Relaxed crystal structures

CdSiAs2 (I-42d), relaxed in r2SCAN+D4:
{"group": "I-42d", "cell": {"a": 5.897, "c": 10.889}, "sites": [["Cd", "4a", 0, 0, 0], ["Si", "4b", 0, 0, 0.5], ["As", "8d", 0.2903, 0.25, 0.125]]}

AlAs (F-43m), relaxed in r2SCAN+D4:
{"group": "F-43m", "cell": {"a": 5.66}, "sites": [["Al", "4a", 0, 0, 0], ["As", "4c", 0.25, 0.25, 0.25]]}

YAsTe (Pnma), relaxed in r2SCAN+D4:
{"group": "Pnma", "cell": {"a": 7.531, "b": 4.044, "c": 9.911}, "sites": [["Y", "4c", 0.2308, 0.25, 0.1586], ["As", "4c", 0.0957, 0.25, 0.4607], ["Te", "4c", 0.085, 0.25, 0.8514]]}

ZnAs (Pbca), relaxed in r2SCAN+D4:
{"group": "Pbca", "cell": {"a": 5.648, "b": 7.212, "c": 7.527}, "sites": [["Zn", "8c", 0.0363, 0.1151, 0.1333], ["As", "8c", 0.1371, 0.5741, 0.8989]]}

ScAsTe (Pnma), relaxed in r2SCAN+D4:
{"group": "Pnma", "cell": {"a": 7.216, "b": 3.908, "c": 9.443}, "sites": [["Sc", "4c", 0.2363, 0.25, 0.1587], ["As", "4c", 0.1018, 0.25, 0.4589], ["Te", "4c", 0.0787, 0.25, 0.8507]]}

ScAsTe (P4/nmm), relaxed in r2SCAN+D4:
{"group": "P4/nmm", "origin": 2, "cell": {"a": 3.9, "c": 8.694}, "sites": [["Sc", "2c", 0.25, 0.25, 0.2488], ["As", "2a", 0.75, 0.25, 0], ["Te", "2c", 0.25, 0.25, 0.6303]]}
